Relaxed point defects in NbTaNa2S2Se2 (P-6m2)

Each is one defect in a periodic cell, named by the atoms that it adds and removes. Nearby atoms may have rearranged, and its site needn't be the most stable one. Unless it was free, the lattice is the bulk crystal's, which may come from another functional.

Nb in place of one S atom (Na18Nb10S17Se18Ta9, charge -2, atomic moments summing to 0.5 μB), loosely relaxed in r2SCAN:
72
Lattice="10.44 0 0 5.22 9.0413 0 0 0 14.4615" pbc="T T T"
Nb 3.449 4.001 0.016
Nb 8.742 1.031 0.101
Nb 11.207 2.449 1.153
S 8.597 5.081 1.511
S 6.957 7.912 1.514
S 10.382 8.002 1.534
S 3.363 1.985 1.588
S 6.951 2.022 1.575
S 12.104 4.935 1.586
S 5.161 4.99 1.562
S 13.929 8.023 1.571
Na 10.463 0.123 3.287
Na 8.82 2.97 3.281
Na 5.227 2.981 3.426
Na 10.385 5.995 3.417
Na 13.9 6.054 3.426
Na 8.644 9.011 3.415
Na 12.174 9.036 3.4
Na 6.907 5.992 3.458
Na 1.857 3.087 3.829
Se 1.742 0.978 5.611
Se 5.212 1.002 5.573
Se 8.709 1.01 5.567
Se 6.978 4.014 5.584
Se 10.417 4.033 5.612
Se 3.541 4.054 5.625
Se 8.694 7.029 5.589
Se 12.174 7.026 5.573
Se 5.225 7.051 5.583
Ta 6.956 1.988 7.234
Ta 10.431 8.03 7.239
Ta 13.902 8.04 7.233
Ta 3.475 2.004 7.256
Ta 10.431 2.002 7.251
Ta 5.242 5.034 7.263
Ta 8.691 5.02 7.262
Ta 12.176 5.017 7.256
Ta 6.954 8.027 7.262
Se 1.74 1.013 8.924
Se 5.224 0.998 8.902
Se 8.7 1.004 8.906
Se 3.497 4.028 8.917
Se 6.977 3.982 8.903
Se 10.448 4.015 8.924
Se 8.711 7.04 8.913
Se 12.176 7.038 8.901
Se 5.198 7.065 8.905
Na 6.84 5.955 10.865
Na 5.266 2.98 11.031
Na 10.395 6.022 11.049
Na 13.92 6.087 11.03
Na 12.176 9.038 11.044
Na 10.419 0.071 11.1
Na 1.762 3.029 11.092
Na 8.748 2.957 11.099
Na 8.672 9.01 11.052
S 8.487 5.045 12.728
S 6.875 7.835 12.724
S 3.538 1.994 12.86
S 5.13 4.97 12.895
S 12.2 5.085 12.86
S 10.452 8.043 12.89
S 13.902 8.073 12.948
S 6.981 1.977 12.951
S 10.512 2.05 13.125
Nb 1.926 0.665 14.301
Nb 10.25 4.353 14.3
Nb 6.891 4.039 14.439
Nb 5.204 6.963 14.437
Nb 8.637 6.996 14.367
Nb 5.207 0.986 14.459
Nb 12.16 7.032 14.458

Se in place of one Na atom (Na17Nb9S18Se19Ta9, charge -1), loosely relaxed in r2SCAN:
72
Lattice="10.44 0 0 5.22 9.0413 0 0 0 14.4615" pbc="T T T"
S 10.43 2.04 1.343
S 13.882 8.034 1.347
S 3.45 2.011 1.502
S 6.952 2.017 1.462
S 12.171 5.027 1.503
S 5.207 5.05 1.502
S 8.689 5.051 1.491
S 10.409 8.032 1.496
S 6.913 8.071 1.457
Na 6.871 0.004 3.377
Na 5.179 3.042 3.436
Na 8.651 3.111 3.379
Na 3.316 0.003 3.461
Na 11.981 2.786 3.451
Na 10.48 6.011 3.48
Na 6.889 6.185 3.454
Na 14.027 6.321 3.451
Se 9.501 0.57 3.744
Se 5.272 0.988 5.593
Se 3.518 4.01 5.609
Se 7.012 4.001 5.592
Se 10.487 3.967 5.631
Se 8.741 7.015 5.607
Se 12.249 7.031 5.63
Se 1.799 0.998 5.697
Se 5.271 6.995 5.692
Se 8.837 0.916 5.927
Ta 3.538 1.977 7.288
Ta 6.97 2.009 7.286
Ta 5.275 4.983 7.288
Ta 8.744 4.985 7.269
Ta 12.206 5.004 7.278
Ta 7.004 8.009 7.305
Ta 10.48 8.013 7.267
Ta 10.554 2.012 7.385
Ta 13.977 7.916 7.381
Se 5.275 0.976 8.936
Se 3.526 4.004 8.931
Se 7.019 4.002 8.939
Se 8.759 7.005 8.926
Se 1.842 0.974 8.991
Se 8.737 0.987 8.987
Se 10.485 4.046 8.97
Se 5.312 6.975 8.992
Se 12.179 6.996 8.967
Na 6.964 0.001 11
Na 1.769 3.017 10.977
Na 5.229 3.017 10.967
Na 8.706 3.013 10.997
Na 3.497 6.014 10.974
Na 6.991 6.013 11.009
Na 10.444 6.029 11.033
Na 5.239 9.037 10.979
Na 8.731 9.029 11.009
S 10.441 2.032 12.804
S 6.949 8.042 12.843
S 13.899 8.026 12.806
S 3.487 2.029 12.867
S 6.92 2.031 12.852
S 5.207 5.015 12.868
S 8.675 5.036 12.869
S 12.189 5.02 12.854
S 10.414 8.05 12.872
Nb 8.685 1.02 14.336
Nb 1.732 1.023 14.367
Nb 5.206 1.018 14.412
Nb 3.474 4.031 14.421
Nb 6.944 4.033 14.412
Nb 10.438 4.047 14.37
Nb 5.204 7.042 14.372
Nb 12.158 7.029 14.37
Nb 8.67 7.053 14.406

Se in place of one Na atom (Na17Nb9S18Se19Ta9, charge -3), loosely relaxed in r2SCAN:
72
Lattice="10.44 0 0 5.22 9.0413 0 0 0 14.4615" pbc="T T T"
S 10.449 2.02 1.327
S 6.983 8.032 1.329
S 13.89 8.02 1.327
S 3.462 1.996 1.482
S 6.986 1.996 1.485
S 5.223 5.05 1.485
S 8.704 5.022 1.491
S 12.179 5.018 1.492
S 10.438 8.033 1.49
Na 5.222 3.017 3.447
Se 0.001 -0.001 3.499
Na 3.144 0.005 3.462
Na 7.299 0 3.463
Na 1.574 2.719 3.462
Na 8.888 2.707 3.46
Na 10.452 6.031 3.467
Na 3.662 6.339 3.464
Na 6.791 6.342 3.465
Se 5.227 1.017 5.631
Se 3.493 4.021 5.631
Se 6.96 4.019 5.633
Se 10.444 4.001 5.625
Se 8.688 7.045 5.626
Se 12.199 7.044 5.627
Se 1.784 1.029 5.771
Se 8.667 1.024 5.774
Se 5.222 6.999 5.777
Ta 10.437 2.008 7.347
Ta 8.695 5.017 7.29
Ta 12.174 5.013 7.289
Ta 6.961 8.033 7.35
Ta 10.431 8.034 7.289
Ta 3.503 2.023 7.354
Ta 6.932 2.024 7.354
Ta 5.22 4.989 7.353
Ta 13.906 8.028 7.351
Se 1.756 1.015 9.008
Se 5.225 0.983 8.989
Se 8.696 1.014 9.008
Se 3.463 4.036 8.989
Se 6.988 4.035 8.989
Se 10.445 4.043 8.961
Se 5.225 7.025 9.008
Se 8.726 7.023 8.961
Se 12.158 7.02 8.961
Na 0.002 0.001 10.979
Na 3.486 0.007 10.989
Na 6.958 0.004 10.986
Na 1.75 3.015 10.99
Na 5.226 3.017 10.96
Na 8.7 3.015 10.988
Na 3.482 6.025 10.987
Na 6.962 6.026 10.988
Na 10.443 6.029 11.019
S 3.515 2.028 12.849
S 10.44 2.02 12.783
S 5.221 4.995 12.85
S 8.683 5.01 12.833
S 12.2 5.007 12.833
S 6.971 8.028 12.783
S 13.905 8.027 12.783
S 10.439 8.061 12.832
S 6.935 2.023 12.851
Nb 1.751 1.01 14.324
Nb 8.703 1.005 14.328
Nb 10.442 4.032 14.34
Nb 5.222 7.036 14.329
Nb 8.714 7.024 14.338
Nb 12.166 7.022 14.336
Nb 5.228 1.006 14.408
Nb 3.486 4.024 14.408
Nb 6.967 4.022 14.408

Se in place of one Na atom (Na17Nb9S18Se19Ta9, charge -2, atomic moments summing to 0.7 μB), loosely relaxed in r2SCAN:
72
Lattice="10.44 0 0 5.22 9.0413 0 0 0 14.4615" pbc="T T T"
S 10.448 2.037 1.33
S 6.995 8.027 1.332
S 13.895 8.026 1.335
S 3.464 1.998 1.489
S 6.986 1.998 1.49
S 8.704 5.022 1.49
S 12.181 5.021 1.493
S 5.224 5.05 1.49
S 10.441 8.035 1.494
Na 5.226 3.019 3.448
Na 3.177 0.003 3.464
Na 7.266 0 3.466
Na 1.591 2.748 3.463
Na 8.867 2.737 3.462
Na 10.448 6.03 3.468
Na 3.64 6.304 3.464
Na 6.807 6.309 3.464
Se 15.656 9.037 3.508
Se 5.225 1.01 5.621
Se 3.487 4.022 5.622
Se 6.964 4.022 5.625
Se 10.443 3.999 5.623
Se 8.686 7.044 5.623
Se 12.2 7.043 5.623
Se 1.759 1.014 5.764
Se 8.68 1.014 5.772
Se 5.22 7.009 5.774
Ta 3.497 2.018 7.33
Ta 6.928 2.021 7.335
Ta 10.433 2.01 7.348
Ta 5.216 4.986 7.337
Ta 8.698 5.019 7.282
Ta 12.172 5.015 7.28
Ta 6.96 8.027 7.35
Ta 10.432 8.03 7.28
Ta 13.904 8.024 7.351
Se 1.758 1.015 9.001
Se 5.221 0.988 8.969
Se 8.689 1.015 9.002
Se 3.466 4.029 8.97
Se 6.985 4.033 8.974
Se 10.446 4.045 8.954
Se 5.223 7.018 9.003
Se 8.727 7.023 8.955
Se 12.156 7.018 8.954
Na 0.003 0.001 10.98
Na 3.49 0.007 10.991
Na 6.958 0.004 10.987
Na 1.752 3.017 10.991
Na 5.227 3.019 10.963
Na 8.7 3.015 10.989
Na 3.481 6.025 10.988
Na 6.962 6.027 10.989
Na 10.442 6.028 11.02
S 10.443 2.024 12.792
S 8.682 5.011 12.84
S 12.2 5.013 12.842
S 6.976 8.029 12.793
S 13.908 8.029 12.795
S 10.444 8.058 12.844
S 3.514 2.028 12.856
S 6.936 2.023 12.856
S 5.221 4.997 12.857
Nb 1.755 1.013 14.333
Nb 8.703 1.011 14.335
Nb 5.227 7.034 14.336
Nb 5.228 1.008 14.415
Nb 3.488 4.024 14.414
Nb 6.964 4.021 14.413
Nb 10.445 4.04 14.351
Nb 8.722 7.023 14.352
Nb 12.17 7.026 14.354

Se in place of one Ta atom (Na18Nb9S18Se19Ta8, charge +1), loosely relaxed in r2SCAN:
72
Lattice="10.44 0 0 5.22 9.0413 0 0 0 14.4615" pbc="T T T"
Nb 1.747 1.005 0.002
Nb 5.226 1.018 0.002
Nb 8.708 1.006 0.001
Nb 3.487 4.018 0.002
Nb 6.962 4.024 0.001
Nb 10.447 4.016 0.002
Nb 5.227 7.033 0.002
Nb 8.7 7.029 0.002
Nb 12.192 7.03 0.001
S 3.484 2.009 1.542
S 6.966 2.021 1.541
S 10.443 2.004 1.544
S 5.222 5.022 1.546
S 8.695 5.01 1.541
S 12.188 5.009 1.544
S 6.961 8.031 1.541
S 10.434 8.043 1.529
S 13.932 8.033 1.545
Na 10.427 6.057 3.347
Na 6.937 0.017 3.352
Na 5.219 3.02 3.447
Na 6.968 6.029 3.445
Na 0.05 0.009 3.479
Na 3.464 0.009 3.45
Na 1.751 2.955 3.476
Na 8.731 2.997 3.475
Na 3.495 6.015 3.452
Se 12.138 7.083 5.435
Se 8.624 0.873 5.542
Se 5.238 0.99 5.544
Se 10.525 4.182 5.534
Se 1.799 0.957 5.571
Se 3.469 3.984 5.61
Se 6.976 4.015 5.574
Se 5.255 7.034 5.601
Se 8.733 7.029 5.558
Ta 3.535 1.929 7.233
Ta 6.88 1.961 7.231
Se 9.707 2.454 7.232
Ta 5.21 5.006 7.232
Ta 8.713 5.087 7.232
Ta 12.25 5.249 7.232
Ta 13.787 7.833 7.23
Ta 7.051 8.004 7.232
Ta 10.469 8.031 7.231
Se 8.623 0.871 8.92
Se 1.801 0.955 8.896
Se 5.24 0.988 8.92
Se 3.469 3.985 8.855
Se 6.976 4.013 8.89
Se 10.525 4.182 8.932
Se 5.255 7.034 8.863
Se 8.733 7.029 8.906
Se 12.138 7.082 9.029
Na 0.049 0.009 10.985
Na 3.465 0.009 11.016
Na 1.75 2.955 10.988
Na 5.217 3.021 11.016
Na 8.73 2.997 10.991
Na 3.493 6.015 11.012
Na 6.967 6.03 11.018
Na 6.937 0.016 11.112
Na 10.427 6.058 11.117
S 3.484 2.01 12.922
S 6.965 2.022 12.922
S 10.443 2.005 12.921
S 5.221 5.023 12.918
S 8.694 5.011 12.924
S 12.187 5.009 12.92
S 6.961 8.031 12.923
S 10.433 8.044 12.936
S 13.932 8.034 12.919

Se in place of one Ta atom (Na18Nb9S18Se19Ta8, charge -1), loosely relaxed in r2SCAN:
72
Lattice="10.44 0 0 5.22 9.0413 0 0 0 14.4615" pbc="T T T"
Nb 1.753 1.005 0
Nb 5.231 1.021 0.002
Nb 8.711 1.005 0.001
Nb 3.486 4.023 0.002
Nb 6.963 4.023 0.001
Nb 10.45 4.016 0
Nb 5.226 7.032 0.001
Nb 8.701 7.025 0.002
Nb 12.19 7.032 0
S 3.489 2.014 1.546
S 6.973 2.023 1.546
S 10.449 2.003 1.544
S 5.22 5.024 1.549
S 8.7 5.007 1.543
S 12.187 5.016 1.545
S 6.964 8.028 1.542
S 10.43 8.047 1.529
S 13.932 8.029 1.543
Na 6.917 0.001 3.378
Na 10.428 6.09 3.398
Na 3.449 0.02 3.497
Na 1.757 2.953 3.519
Na 5.242 3.031 3.495
Na 8.753 2.989 3.531
Na 6.978 6.008 3.491
Na 13.909 6.02 3.51
Na 5.28 9.032 3.513
Se 8.628 0.834 5.44
Se 5.227 0.989 5.525
Se 10.561 4.207 5.481
Se 12.157 7.091 5.504
Se 1.749 0.979 5.575
Se 3.484 3.978 5.605
Se 7.002 3.996 5.588
Se 5.254 6.988 5.578
Se 8.712 7.053 5.554
Ta 3.516 1.91 7.233
Ta 6.916 1.854 7.228
Se 9.495 2.545 7.233
Ta 5.219 4.989 7.234
Ta 8.806 5.115 7.237
Ta 12.218 5.186 7.234
Ta 13.865 7.89 7.231
Ta 6.986 8.004 7.234
Ta 10.442 8.055 7.233
Se 1.751 0.981 8.891
Se 5.23 0.992 8.936
Se 3.483 3.978 8.86
Se 7.003 3.994 8.875
Se 5.252 6.991 8.885
Se 8.714 7.056 8.913
Se 8.635 0.839 9.01
Se 10.564 4.219 8.998
Se 12.16 7.097 8.96
Na 1.757 2.955 10.948
Na 8.753 2.991 10.932
Na 3.452 0.021 10.967
Na 5.243 3.03 10.968
Na 6.978 6.008 10.972
Na 13.909 6.018 10.955
Na 5.282 9.033 10.952
Na 6.921 0.005 11.083
Na 10.429 6.098 11.071
S 3.491 2.015 12.919
S 6.97 2.024 12.921
S 10.447 2.002 12.919
S 5.22 5.024 12.915
S 8.697 5.009 12.919
S 12.187 5.015 12.918
S 6.965 8.028 12.922
S 13.931 8.031 12.917
S 10.428 8.05 12.937

Se in place of one Ta atom (Na18Nb9S18Se19Ta8, charge -2, atomic moments summing to 0.6 μB), loosely relaxed in r2SCAN:
72
Lattice="10.44 0 0 5.22 9.0413 0 0 0 14.4615" pbc="T T T"
Nb 1.756 1.006 0
Nb 5.227 1.028 -0.001
Nb 8.711 1.005 0.001
Nb 3.486 4.024 0.002
Nb 6.961 4.022 0.002
Nb 10.451 4.02 0.002
Nb 5.224 7.034 0.002
Nb 8.696 7.025 0.003
Nb 12.192 7.03 0
S 3.489 2.017 1.547
S 6.973 2.021 1.547
S 10.452 2.004 1.545
S 8.697 5.009 1.544
S 12.19 5.018 1.547
S 6.962 8.029 1.545
S 13.932 8.032 1.545
S 10.427 8.054 1.53
S 5.222 5.027 1.555
Na 10.428 6.108 3.391
Na 12.127 9.033 3.391
Na 3.446 0.029 3.513
Na 1.763 2.959 3.53
Na 5.248 3.026 3.504
Na 8.757 2.983 3.546
Na 6.981 6.007 3.508
Na 13.909 6.026 3.521
Na 5.281 9.037 3.524
Se 8.621 0.82 5.419
Se 10.556 4.224 5.407
Se 5.228 0.992 5.532
Se 12.161 7.069 5.515
Se 1.74 0.994 5.575
Se 3.501 3.989 5.592
Se 7.009 3.993 5.585
Se 5.256 6.997 5.583
Se 8.713 7.058 5.55
Ta 6.936 1.843 7.237
Ta 3.514 1.936 7.231
Se 9.469 2.574 7.23
Ta 5.226 4.99 7.234
Ta 8.827 5.112 7.226
Ta 12.228 5.148 7.228
Ta 13.86 7.894 7.238
Ta 6.997 8.012 7.235
Ta 10.442 8.047 7.232
Se 1.741 0.991 8.892
Se 5.225 0.992 8.934
Se 3.497 3.989 8.871
Se 7.011 3.996 8.878
Se 5.256 6.995 8.886
Se 8.715 7.054 8.912
Se 10.552 4.212 9.039
Se 12.158 7.062 8.951
Se 8.613 0.81 9.059
Na 1.76 2.956 10.933
Na 8.755 2.981 10.917
Na 13.908 6.021 10.945
Na 5.281 9.035 10.943
Na 3.446 0.024 10.951
Na 5.247 3.023 10.959
Na 6.981 6.004 10.958
Na 10.427 6.1 11.069
Na 12.121 9.026 11.077
S 3.487 2.016 12.914
S 6.972 2.021 12.918
S 10.448 2.005 12.921
S 5.221 5.024 12.911
S 8.696 5.008 12.918
S 12.188 5.015 12.916
S 6.963 8.027 12.919
S 10.423 8.048 12.937
S 13.931 8.031 12.916

Se in place of one Nb atom (Na18Nb8S18Se19Ta9, charge +1), relaxed in r2SCAN:
72
Lattice="10.44 0 0 5.22 9.0413 0 0 0 14.4615" pbc="T T T"
Nb 8.638 1.06 0.004
Nb 3.551 4.027 0
Nb 10.373 4.11 0
S 3.569 2.062 1.55
S 12.197 5.02 1.52
S 13.928 8.035 1.546
S 10.443 8.051 1.517
S 6.966 2.027 1.562
S 10.337 2.144 1.579
S 5.239 5.017 1.559
S 8.664 5.005 1.582
S 7.021 7.886 1.563
Na 3.507 0.057 3.446
Na 1.799 3.004 3.445
Na 0.019 0.012 3.485
Na 6.961 0 3.485
Na 5.211 3.008 3.496
Na 3.479 6.024 3.489
Na 10.454 6.032 3.472
Na 8.656 3.031 3.562
Na 6.951 5.981 3.559
Se 1.749 1.008 5.57
Se 5.228 1.004 5.576
Se 8.71 1.002 5.575
Se 3.484 4.021 5.576
Se 6.958 4.016 5.589
Se 10.453 4.019 5.571
Se 5.225 7.04 5.573
Se 8.708 7.041 5.568
Se 12.184 7.034 5.573
Ta 3.476 2.002 7.228
Ta 6.957 1.995 7.227
Ta 10.438 2.002 7.227
Ta 5.208 5.021 7.229
Ta 8.702 5.019 7.228
Ta 12.174 5.016 7.228
Ta 6.958 8.034 7.229
Ta 10.433 8.03 7.228
Ta 13.915 8.029 7.228
Se 1.748 1.008 8.888
Se 5.226 1.005 8.882
Se 8.71 1.002 8.884
Se 3.484 4.023 8.881
Se 6.958 4.016 8.869
Se 10.453 4.019 8.889
Se 5.224 7.04 8.882
Se 8.707 7.042 8.886
Se 12.185 7.033 8.883
Na 8.661 3.023 10.9
Na 6.956 5.974 10.895
Na 0.024 0.003 10.977
Na 6.963 -0.001 10.97
Na 3.506 0.057 11.012
Na 1.8 3.003 11.015
Na 5.212 3.007 10.962
Na 3.479 6.025 10.972
Na 10.452 6.035 10.985
S 6.967 2.026 12.895
S 3.57 2.06 12.908
S 10.339 2.134 12.892
S 5.238 5.016 12.899
S 8.669 4.996 12.877
S 12.195 5.015 12.94
S 7.029 7.875 12.88
S 13.925 8.038 12.912
S 10.449 8.05 12.938
Se 0.968 0.553 14.46
Nb 5.264 1.062 14.457
Nb 6.958 4.015 14.459
Nb 8.748 6.926 14.457
Nb 5.24 6.95 14.453
Nb 12.187 7.036 14.459

Se in place of one Nb atom (Na18Nb8S18Se19Ta9, charge -1), loosely relaxed in r2SCAN:
72
Lattice="10.44 0 0 5.22 9.0413 0 0 0 14.4615" pbc="T T T"
Nb 8.645 0.992 0.002
Nb 6.927 4 -0.001
Nb 8.609 6.946 -0.001
Nb 5.177 6.997 0.002
Nb 12.144 7.015 -0.001
Se 2.503 1.437 0.053
S 6.915 1.997 1.544
S 5.186 4.991 1.539
S 8.643 4.989 1.547
S 12.135 4.954 1.508
S 10.358 8.03 1.512
S 13.865 8.005 1.543
S 10.323 2.034 1.552
S 6.922 7.915 1.555
S 3.722 2.152 1.899
Na 10.424 6.018 3.419
Na 13.883 5.997 3.435
Na 5.217 9.036 3.374
Na 8.633 8.979 3.449
Na 12.135 9.025 3.435
Na 8.697 2.997 3.458
Na 12.094 2.99 3.452
Na 6.942 6.026 3.464
Na 5.38 3.105 3.65
Se 1.74 1.005 5.568
Se 5.226 1.004 5.567
Se 8.707 1.003 5.559
Se 3.482 4.026 5.568
Se 7.009 4.047 5.593
Se 10.456 4.027 5.563
Se 5.221 7.04 5.561
Se 8.715 7.043 5.563
Se 12.188 7.038 5.558
Ta 3.476 2.006 7.226
Ta 6.965 2.001 7.225
Ta 10.433 2.006 7.226
Ta 5.217 5.029 7.226
Ta 8.735 5.043 7.225
Ta 12.181 5.027 7.224
Ta 6.955 8.03 7.226
Ta 10.444 8.034 7.225
Ta 13.917 8.034 7.225
Se 1.74 1.006 8.883
Se 5.227 1.003 8.881
Se 8.707 1.004 8.892
Se 3.481 4.027 8.881
Se 7.014 4.05 8.857
Se 10.46 4.027 8.889
Se 5.221 7.04 8.892
Se 8.716 7.047 8.889
Se 12.189 7.038 8.893
Na 5.399 3.117 10.791
Na 8.714 2.996 11
Na 12.118 2.981 11.021
Na 6.951 6.044 10.994
Na 10.422 6.022 11.03
Na 13.885 5.992 11.024
Na 8.635 9.009 11.026
Na 12.129 9.03 11.024
Na 5.219 9.037 11.085
S 3.761 2.174 12.523
S 6.926 1.999 12.918
S 10.333 2.033 12.913
S 5.193 5.002 12.921
S 8.642 4.99 12.912
S 12.13 4.96 12.945
S 6.923 7.93 12.913
S 10.358 8.027 12.946
S 13.868 8.008 12.92
Nb 5.159 1.117 14.451
Nb 3.544 3.911 14.451
Nb 10.318 3.985 14.46

Se in place of one Nb atom (Na18Nb8S18Se19Ta9, charge -3, atomic moments summing to 1.4 μB), relaxed in r2SCAN:
72
Lattice="10.44 0 0 5.22 9.0413 0 0 0 14.4615" pbc="T T T"
Se 0.732 0.422 0.012
Nb 5.376 6.946 0.005
S 12.216 5.054 1.527
S 10.486 8.052 1.527
S 13.96 8.059 1.546
S 3.526 2.034 1.553
S 6.953 2.039 1.569
S 5.244 4.993 1.57
S 8.697 5.011 1.552
S 10.222 2.32 1.741
S 7.128 7.676 1.753
Na 0.134 0.067 3.224
Na 3.493 0.037 3.341
Na 1.78 3.005 3.34
Na 7.003 0.002 3.393
Na 5.179 2.987 3.417
Na 10.429 6.025 3.378
Na 3.506 6.061 3.391
Na 8.567 3.062 3.57
Na 6.938 5.877 3.578
Se 1.744 1.005 5.564
Se 5.221 0.993 5.561
Se 8.718 0.988 5.561
Se 3.472 4.023 5.561
Se 6.929 3.998 5.607
Se 10.447 4.024 5.565
Se 8.709 7.034 5.568
Se 12.179 7.031 5.558
Se 5.215 7.054 5.562
Ta 3.472 2 7.229
Ta 6.957 1.962 7.23
Ta 10.436 2.003 7.228
Ta 5.183 5.038 7.229
Ta 8.698 5.017 7.229
Ta 12.17 5.019 7.228
Ta 6.955 8.029 7.229
Ta 10.434 8.024 7.229
Ta 13.911 8.029 7.229
Se 1.745 1.006 8.892
Se 5.221 0.993 8.895
Se 8.719 0.989 8.896
Se 3.472 4.022 8.894
Se 6.929 4 8.851
Se 10.448 4.023 8.889
Se 8.709 7.034 8.892
Se 12.18 7.03 8.899
Se 5.217 7.054 8.898
Na 8.569 3.07 10.886
Na 6.946 5.889 10.894
Na 5.182 2.991 11.04
Na 3.49 0.038 11.123
Na 7.01 0.005 11.066
Na 1.777 3.004 11.118
Na 10.437 6.02 11.077
Na 3.513 6.064 11.065
Na 0.127 0.074 11.215
S 10.223 2.316 12.706
S 7.117 7.697 12.726
S 3.526 2.039 12.903
S 6.951 2.04 12.887
S 5.245 5 12.892
S 8.692 5.015 12.894
S 12.223 5.055 12.923
S 10.486 8.054 12.925
S 13.968 8.059 12.916
Nb 5.26 1.056 14.459
Nb 8.703 1.179 14.458
Nb 3.542 4.03 14.46
Nb 6.966 4.018 14.459
Nb 10.398 4.138 14.453
Nb 8.779 6.93 14.46
Nb 12.224 7.057 14.457

Se in place of one Nb atom (Na18Nb8S18Se19Ta9, charge -2, atomic moments summing to 0.8 μB), relaxed in r2SCAN:
72
Lattice="10.44 0 0 5.22 9.0413 0 0 0 14.4615" pbc="T T T"
Nb 3.541 4.032 0.002
Nb 8.763 6.943 0.085
Nb 5.343 6.966 0.116
S 7.005 2.013 1.525
S 10.35 2.133 1.51
S 12.192 5.029 1.51
S 10.504 8.065 1.546
S 13.946 8.096 1.54
S 3.557 2.041 1.556
S 8.734 4.94 1.559
S 5.24 4.964 1.594
S 7.122 7.601 1.893
Na 1.787 2.996 3.346
Na 5.344 9.023 3.335
Na 3.493 0.038 3.377
Na 6.993 0.006 3.439
Na 5.221 2.959 3.442
Na 10.422 6.046 3.403
Na 13.932 6.054 3.397
Na 8.689 2.978 3.493
Na 6.963 5.794 3.644
Se 1.742 1.008 5.566
Se 5.222 0.99 5.576
Se 8.713 0.991 5.568
Se 3.471 4.015 5.551
Se 6.952 3.964 5.606
Se 10.443 4.016 5.554
Se 5.213 7.048 5.56
Se 8.712 7.035 5.577
Se 12.175 7.032 5.561
Ta 3.47 1.999 7.229
Ta 6.952 1.964 7.245
Ta 10.433 2.001 7.231
Ta 5.182 5.032 7.213
Ta 8.697 5.016 7.229
Ta 12.168 5.016 7.218
Ta 6.954 8.028 7.227
Ta 10.431 8.024 7.24
Ta 13.909 8.026 7.229
Se 1.745 1.002 8.892
Se 5.214 0.996 8.907
Se 8.712 0.987 8.898
Se 3.471 4.026 8.883
Se 6.912 4.033 8.852
Se 10.45 4.024 8.881
Se 5.216 7.047 8.89
Se 8.7 7.033 8.903
Se 12.179 7.025 8.897
Na 8.505 3.128 10.814
Na 5.174 3.039 11.017
Na 6.924 6.027 10.962
Na 3.504 6.052 11.021
Na 3.489 0.051 11.109
Na 10.485 0.117 11.124
Na 1.783 3.007 11.078
Na 10.446 6.001 11.053
Na 12.208 9.032 11.06
S 10.151 2.367 12.569
S 3.545 2.059 12.903
S 6.923 2.053 12.859
S 5.247 5.056 12.937
S 8.646 5.09 12.9
S 12.237 5.063 12.911
S 7.025 7.889 12.946
S 10.449 8.042 12.948
S 13.986 8.026 12.916
Nb 8.704 1.14 14.343
Nb 10.396 4.12 14.374
Se 0.875 0.496 14.454
Nb 5.264 1.051 14.456
Nb 6.966 4.019 14.46
Nb 12.219 7.056 14.458

S in place of one Na atom (Na17Nb9S19Se18Ta9, charge -1), relaxed in r2SCAN:
72
Lattice="10.44 0 0 5.22 9.0413 0 0 0 14.4615" pbc="T T T"
S 10.429 2.031 1.383
S 13.891 8.034 1.387
S 3.454 2.008 1.512
S 6.945 2.018 1.474
S 5.208 5.045 1.511
S 8.69 5.049 1.501
S 12.174 5.024 1.516
S 10.411 8.031 1.506
S 6.918 8.065 1.474
Na 5.183 3.037 3.444
Na 8.666 3.091 3.374
Na 12.11 9.039 3.375
Na 11.99 2.791 3.458
Na 10.477 6.009 3.482
Na 6.897 6.165 3.454
Na 14.019 6.296 3.461
Na 8.557 9.036 3.463
S 9.377 0.63 3.833
Se 5.269 0.985 5.588
Se 3.512 4.01 5.603
Se 7.009 4.001 5.586
Se 10.481 3.972 5.626
Se 8.737 7.012 5.607
Se 12.241 7.031 5.625
Se 1.789 0.992 5.677
Se 5.269 7.005 5.672
Se 8.834 0.919 5.903
Ta 3.532 1.976 7.28
Ta 6.966 2.007 7.279
Ta 5.271 4.988 7.278
Ta 8.737 4.984 7.268
Ta 12.201 5.005 7.274
Ta 6.999 8.011 7.299
Ta 10.475 8.013 7.266
Ta 10.552 2.013 7.369
Ta 13.973 7.916 7.366
Se 5.268 0.978 8.931
Se 3.522 4.004 8.924
Se 7.01 4.002 8.934
Se 8.754 7.005 8.923
Se 1.834 0.975 8.983
Se 8.736 0.986 8.969
Se 10.481 4.043 8.966
Se 5.305 6.977 8.984
Se 12.179 6.997 8.963
Na 6.966 0 11.003
Na 1.766 3.015 10.987
Na 5.227 3.015 10.975
Na 8.706 3.01 11
Na 3.495 6.015 10.984
Na 6.99 6.013 11.012
Na 10.444 6.027 11.035
Na 5.235 9.037 10.985
Na 8.729 9.027 11.011
S 10.437 2.026 12.828
S 13.902 8.029 12.83
S 3.482 2.024 12.878
S 6.926 2.026 12.865
S 5.207 5.016 12.878
S 8.68 5.032 12.879
S 12.187 5.019 12.87
S 6.948 8.041 12.857
S 10.42 8.046 12.882
Nb 1.73 1.019 14.388
Nb 5.206 1.015 14.422
Nb 8.687 1.016 14.366
Nb 3.474 4.028 14.431
Nb 6.945 4.031 14.421
Nb 10.438 4.039 14.39
Nb 5.205 7.042 14.391
Nb 12.165 7.03 14.391
Nb 8.673 7.051 14.416
